Relaxed structures from a DFT study of Mo in place of Nb at the 180° domain wall on (11-20) in R3c LiNbO3

They can include metastable forms and reference structures, such as a clean host or a free molecule. Learned potentials proposed many of the starting structures, and made any amorphous part.

The defect with the wall at one place (Li44MoNb43O132, charge +1), relaxed in r2SCAN+rVV10:
220
Lattice="9.2254 2.9541 0 -9.2254 5.9081 0 4.6119 1.4767 28.1051" pbc="T T T"
O -1.553 2.257 0.288
O 3.07 4.894 0.337
O -6.166 5.213 0.289
O -1.545 7.848 0.333
O 3.159 2.044 0.622
O -1.454 4.997 0.624
Nb -0.504 6.489 1.247
Nb -2.804 3.518 1.304
Nb 4.106 3.533 1.254
Li 0.194 3.566 1.323
Li 7.074 3.579 1.297
Nb -7.416 6.472 1.303
Li -4.416 6.519 1.321
Li 2.461 6.533 1.296
O 5.483 4.979 1.952
O 0.87 7.934 1.953
O 5.462 2.269 2.205
O 0.848 5.223 2.207
O 0.881 1.926 2.261
O -3.732 4.88 2.259
O -1.417 3.395 2.821
O -6.03 6.351 2.822
O 3.193 3.754 2.925
O -1.42 6.712 2.925
O 7.789 3.506 3.168
O 3.175 6.459 3.166
Nb -0.525 2.041 3.83
Li 2.494 2.079 3.821
Nb -5.141 4.996 3.83
Li -2.116 5.036 3.814
Nb 1.775 4.998 3.836
Li 4.77 4.983 3.832
Nb -2.835 7.948 3.834
Li 0.157 7.939 3.833
O 0.889 3.486 4.5
O -3.725 6.439 4.498
O 0.876 0.77 4.736
O -3.737 3.722 4.73
O 5.512 3.387 4.838
O 0.897 6.343 4.838
O 3.202 4.88 5.402
O -1.412 7.834 5.403
O -1.418 2.265 5.476
O -6.03 5.216 5.475
O 3.188 2.015 5.728
O -1.427 4.971 5.723
Nb 1.763 0.581 6.39
Nb -2.85 3.537 6.38
Li 0.166 3.534 6.382
Nb 4.079 3.534 6.379
Li 7.083 3.541 6.379
Li -4.451 6.493 6.384
Nb -0.537 6.489 6.381
Li 2.468 6.496 6.379
O 5.505 4.973 7.052
O 0.892 7.921 7.054
O 5.497 2.247 7.302
O 0.883 5.197 7.297
O 0.885 1.914 7.387
O -3.733 4.873 7.381
O -1.427 3.409 7.957
O 3.198 3.733 8.037
O -6.035 6.352 7.963
O -1.417 6.685 8.039
O 7.803 3.498 8.282
O 3.191 6.452 8.287
Nb -0.56 2.074 8.94
Li 2.475 2.076 8.93
Nb 6.384 2.052 8.944
Nb -5.147 5.014 8.937
Li -2.144 5.021 8.945
Nb 1.768 5.002 8.939
Li 4.78 5.014 8.946
Li 0.147 7.954 8.938
O 0.889 3.481 9.611
O -3.725 6.445 9.617
O 5.504 3.398 9.94
O 10.098 3.716 9.864
O 0.897 6.35 9.935
O 5.497 6.691 9.862
O 3.203 4.868 10.5
O -1.403 7.823 10.503
O 7.798 5.202 10.6
O 3.191 8.168 10.613
O -1.423 4.968 10.844
O 3.183 2.008 10.862
Nb 4.088 3.532 11.49
Li 7.067 3.518 11.476
Li 0.188 3.551 11.511
Li -4.414 6.483 11.53
Nb -0.527 6.478 11.495
Li 2.443 6.47 11.466
Nb 6.375 6.494 11.514
Nb 1.78 9.419 11.462
O 5.476 4.984 12.175
O 0.887 7.937 12.176
O 5.481 2.268 12.408
O 0.899 5.241 12.411
O 0.923 1.907 12.536
O -3.744 4.859 12.529
O -1.414 3.402 13.064
O 3.147 3.778 13.129
O -5.972 6.309 13.121
O -1.465 6.699 13.127
O 7.768 3.5 13.36
O 3.182 6.544 13.37
Li 2.516 2.074 14.001
Li -2.164 5.034 13.996
Nb 8.709 4.97 14.005
Li 4.767 5.05 14.034
Li 0.155 8.002 14.028
Nb 1.768 4.969 14.1
Nb -2.832 7.944 14.072
Mo 4.06 7.931 14.105
O 0.818 3.529 14.746
O -3.798 6.461 14.69
O 5.36 3.413 14.984
O 9.965 3.727 15.029
O 0.766 6.383 14.993
O 5.317 6.762 14.988
O 3.091 4.89 15.594
O 7.656 5.184 15.649
O -1.551 7.808 15.621
O 3.084 8.156 15.611
O 2.968 2.127 15.938
O -1.649 5.074 15.938
Li 8.188 3.538 16.621
Nb 4.319 3.599 16.615
Nb 11.143 3.693 16.646
Li 3.674 6.495 16.646
Nb 6.663 6.538 16.613
Nb -0.293 6.565 16.614
Li 1.289 3.6 16.698
Li -3.294 6.507 16.655
O 5.263 5.107 17.252
O 0.655 8.048 17.28
O 9.876 4.875 17.538
O 5.264 7.796 17.514
O 5.238 2.249 17.58
O 0.611 5.201 17.598
O 2.917 3.74 18.127
O -1.689 6.694 18.141
O 7.557 6.355 18.25
O 2.942 9.268 18.226
O 7.549 3.637 18.487
O 2.944 6.577 18.49
Li 3.643 2.108 19.148
Li -0.965 5.084 19.144
Nb 6.649 2.132 19.164
Nb 2.033 5.091 19.162
Li 5.92 5.073 19.17
Li 1.361 8.015 19.17
Nb 4.353 8.03 19.161
Nb 8.922 5.068 19.259
O 0.631 3.618 19.832
O -3.981 6.586 19.817
O 5.232 3.39 20.051
O 0.624 6.342 20.058
O 9.848 3.716 20.15
O 5.229 6.682 20.153
O 7.537 5.198 20.726
O 2.93 8.157 20.721
O 2.936 4.868 20.788
O -1.674 7.829 20.791
O 2.928 2.146 21.041
O -1.684 5.102 21.041
Li 1.369 3.578 21.739
Nb 4.354 3.582 21.727
Li 8.264 3.571 21.745
Li -3.264 6.544 21.728
Nb -0.257 6.537 21.732
Li 3.65 6.539 21.708
Nb 6.638 6.575 21.741
Nb 2.063 9.495 21.732
O 5.247 5.096 22.378
O 0.636 8.054 22.379
O 9.85 4.851 22.623
O 5.242 7.808 22.629
O 5.235 2.238 22.692
O 0.623 5.192 22.693
O 2.923 3.729 23.253
O -1.689 6.684 23.253
O 7.561 6.351 23.361
O 2.957 9.309 23.37
O 7.549 3.631 23.604
O 2.939 6.585 23.595
Li 3.671 2.141 24.27
Li 5.945 5.025 24.291
Li -0.939 5.091 24.273
Nb 2.053 5.08 24.276
Nb 8.967 5.069 24.281
Nb -2.564 8.032 24.279
Li 1.325 7.984 24.294
Nb 4.344 8.022 24.303
O 0.658 3.606 24.931
O -3.952 6.555 24.936
O 5.249 3.348 25.172
O 0.638 6.304 25.171
O 9.863 3.716 25.274
O 5.251 6.667 25.276
O 7.564 5.185 25.836
O 2.951 8.136 25.834
O 2.992 4.843 25.888
O -1.621 7.796 25.889
O 12.191 5.084 26.143
O 7.578 8.037 26.145
Li 1.376 3.531 26.808
Li 8.252 3.545 26.78
Nb 11.245 3.605 26.812
Li -3.231 6.481 26.813
Li 3.64 6.496 26.787
Nb 6.642 6.55 26.811
Nb 4.34 3.568 26.867
Nb -0.272 6.521 26.865
O 5.293 5.064 27.475
O 0.681 8.017 27.473
O 5.389 2.213 27.762
O 10.006 4.846 27.804
O 0.776 5.167 27.762
O 5.392 7.8 27.807

The defect with the wall at one place (Li44MoNb43O132, charge +1), relaxed in r2SCAN+rVV10:
220
Lattice="9.2254 2.9541 0 -9.2254 5.9081 0 4.6119 1.4767 28.1051" pbc="T T T"
O -1.56 2.26 0.29
O 3.069 4.892 0.335
O -6.172 5.215 0.291
O -1.546 7.846 0.33
O 3.158 2.046 0.623
O -1.457 4.999 0.625
Nb -2.808 3.518 1.3
Nb 4.102 3.534 1.262
Li 0.193 3.566 1.325
Li 7.075 3.581 1.3
Nb -7.42 6.472 1.3
Li -4.42 6.519 1.322
Nb -0.507 6.49 1.251
Li 2.461 6.535 1.298
O 5.479 4.979 1.952
O 0.866 7.936 1.954
O 5.463 2.271 2.204
O 0.849 5.225 2.207
O 0.882 1.929 2.263
O -3.732 4.882 2.262
O -1.419 3.395 2.822
O -6.031 6.351 2.822
O 3.191 3.752 2.927
O -1.421 6.712 2.925
O 7.79 3.506 3.169
O 3.176 6.458 3.168
Nb -0.524 2.043 3.828
Li 2.489 2.077 3.823
Nb -5.138 4.998 3.827
Li -2.118 5.034 3.815
Nb 1.773 5.003 3.839
Li 4.772 4.988 3.836
Li 0.157 7.944 3.834
Nb -2.835 7.951 3.836
O 0.89 3.489 4.5
O -3.725 6.442 4.499
O 0.881 0.771 4.737
O -3.734 3.723 4.73
O 5.511 3.389 4.838
O 0.897 6.346 4.839
O 3.201 4.88 5.404
O -1.413 7.834 5.405
O -1.412 2.264 5.476
O -6.025 5.215 5.475
O 3.193 2.017 5.729
O -1.423 4.973 5.723
Nb 1.77 0.578 6.388
Nb -2.846 3.537 6.381
Li 0.167 3.532 6.382
Nb 4.081 3.536 6.381
Li 7.087 3.544 6.381
Li -4.448 6.489 6.388
Nb -0.536 6.49 6.384
Li 2.475 6.498 6.386
O 5.511 4.97 7.052
O 0.898 7.918 7.053
O 5.499 2.246 7.306
O 0.886 5.196 7.303
O 0.893 1.913 7.384
O -3.724 4.872 7.378
O -1.418 3.405 7.954
O 3.208 3.732 8.045
O -6.026 6.347 7.961
O -1.406 6.685 8.046
O 7.809 3.491 8.284
O 3.199 6.443 8.294
Nb -0.547 2.07 8.933
Li 2.492 2.07 8.935
Nb 6.388 2.054 8.944
Nb -5.14 5.01 8.943
Nb 1.773 5 8.94
Li 4.792 5.009 8.947
Li 0.163 7.947 8.939
Li -2.132 5.021 8.95
O 0.901 3.473 9.611
O -3.71 6.439 9.613
O 10.109 3.705 9.854
O 0.906 6.34 9.948
O 5.514 6.681 9.858
O 5.511 3.39 9.952
O 3.205 4.863 10.522
O -1.399 7.821 10.523
O 7.812 5.197 10.591
O 3.212 8.164 10.61
O 3.208 2 10.871
O -1.402 4.968 10.85
Li 0.184 3.529 11.517
Nb 4.091 3.539 11.506
Li 7.09 3.529 11.488
Nb 11.001 3.527 11.465
Li -4.416 6.472 11.512
Nb -0.52 6.488 11.507
Li 2.453 6.488 11.469
Nb 6.394 6.488 11.509
O 5.502 4.971 12.18
O 0.921 7.918 12.179
O 5.505 2.247 12.421
O 0.922 5.216 12.43
O 0.94 1.907 12.508
O -3.715 4.863 12.509
O -1.38 3.378 13.045
O -5.941 6.284 13.114
O 3.193 3.745 13.166
O -1.419 6.67 13.163
O 7.804 3.477 13.37
O 3.231 6.515 13.385
Li -2.149 4.971 14.04
Nb 8.69 4.968 14.048
Li 2.468 2.006 14.054
Nb 1.77 4.949 14.09
Li 4.838 5.022 14.087
Nb -2.827 7.929 14.059
Mo 4.089 7.922 14.085
Li 0.228 7.981 14.072
O -3.768 6.449 14.711
O 0.849 3.505 14.759
O 5.463 6.769 14.935
O 10.125 3.756 14.956
O 5.499 3.386 15.058
O 0.912 6.356 15.063
O 3.202 4.901 15.598
O -1.424 7.851 15.615
O 3.18 8.146 15.608
O 7.729 5.232 15.655
O 3.161 2.02 15.921
O -1.45 4.997 15.917
Nb 4.115 3.516 16.58
Li 0.11 3.605 16.619
Li 7.091 3.575 16.551
Nb -0.499 6.486 16.58
Li 2.459 6.514 16.567
Li -4.471 6.557 16.597
Nb 10.964 3.632 16.694
Nb 6.425 6.515 16.674
O 5.442 5.021 17.236
O 0.859 7.971 17.239
O 5.336 7.859 17.527
O 5.342 2.281 17.578
O 9.916 4.923 17.552
O 0.729 5.229 17.586
O 3.077 9.3 18.138
O 3.054 3.71 18.202
O 7.666 6.371 18.167
O -1.548 6.68 18.208
O 7.56 3.622 18.503
O 2.959 6.559 18.504
Nb 2.016 5.062 19.134
Nb -2.595 8.025 19.141
Li 3.675 2.078 19.181
Li 5.88 5.023 19.215
Li -0.938 5.051 19.181
Li 1.31 7.968 19.21
Nb 4.309 8.03 19.189
Nb 8.878 5.076 19.273
O 0.636 3.615 19.835
O -3.969 6.571 19.824
O 5.261 3.367 20.087
O 9.849 3.711 20.13
O 0.652 6.321 20.088
O 5.237 6.671 20.134
O 7.522 5.21 20.712
O 2.922 8.171 20.692
O 2.934 4.849 20.799
O -1.677 7.809 20.8
O 2.933 2.139 21.04
O -1.678 5.096 21.041
Li 1.357 3.61 21.733
Nb 4.338 3.601 21.731
Li 8.228 3.56 21.736
Nb 11.26 3.613 21.732
Li 3.608 6.53 21.703
Li -3.269 6.576 21.726
Nb -0.27 6.552 21.729
Nb 6.611 6.602 21.752
O 5.242 5.104 22.385
O 0.632 8.06 22.381
O 9.845 4.857 22.613
O 5.231 7.816 22.618
O 5.218 2.247 22.712
O 0.607 5.2 22.71
O 2.91 3.723 23.265
O -1.701 6.679 23.264
O 7.555 6.348 23.354
O 2.947 9.305 23.355
O 7.545 3.63 23.601
O 2.934 6.583 23.592
Li 3.67 2.141 24.263
Li 5.943 5.028 24.294
Li -0.939 5.093 24.268
Nb 2.04 5.082 24.271
Nb 8.956 5.071 24.285
Nb -2.575 8.033 24.272
Li 1.321 7.987 24.293
Nb 4.329 8.024 24.312
O 0.646 3.605 24.935
O -3.965 6.556 24.937
O 5.247 3.357 25.178
O 0.634 6.311 25.176
O 9.859 3.718 25.268
O 5.247 6.671 25.271
O 7.558 5.188 25.829
O 2.945 8.139 25.825
O 2.978 4.845 25.892
O -1.635 7.797 25.892
O 12.189 5.084 26.141
O 7.575 8.038 26.144
Li 1.372 3.542 26.807
Li 8.232 3.547 26.78
Nb 11.236 3.616 26.817
Li -3.236 6.49 26.812
Li 3.624 6.498 26.787
Nb 6.636 6.556 26.815
Nb 4.333 3.576 26.862
Nb -0.28 6.531 26.861
O 5.287 5.069 27.475
O 0.676 8.022 27.473
O 5.38 2.22 27.766
O 10.006 4.848 27.799
O 0.767 5.174 27.766
O 5.391 7.802 27.805
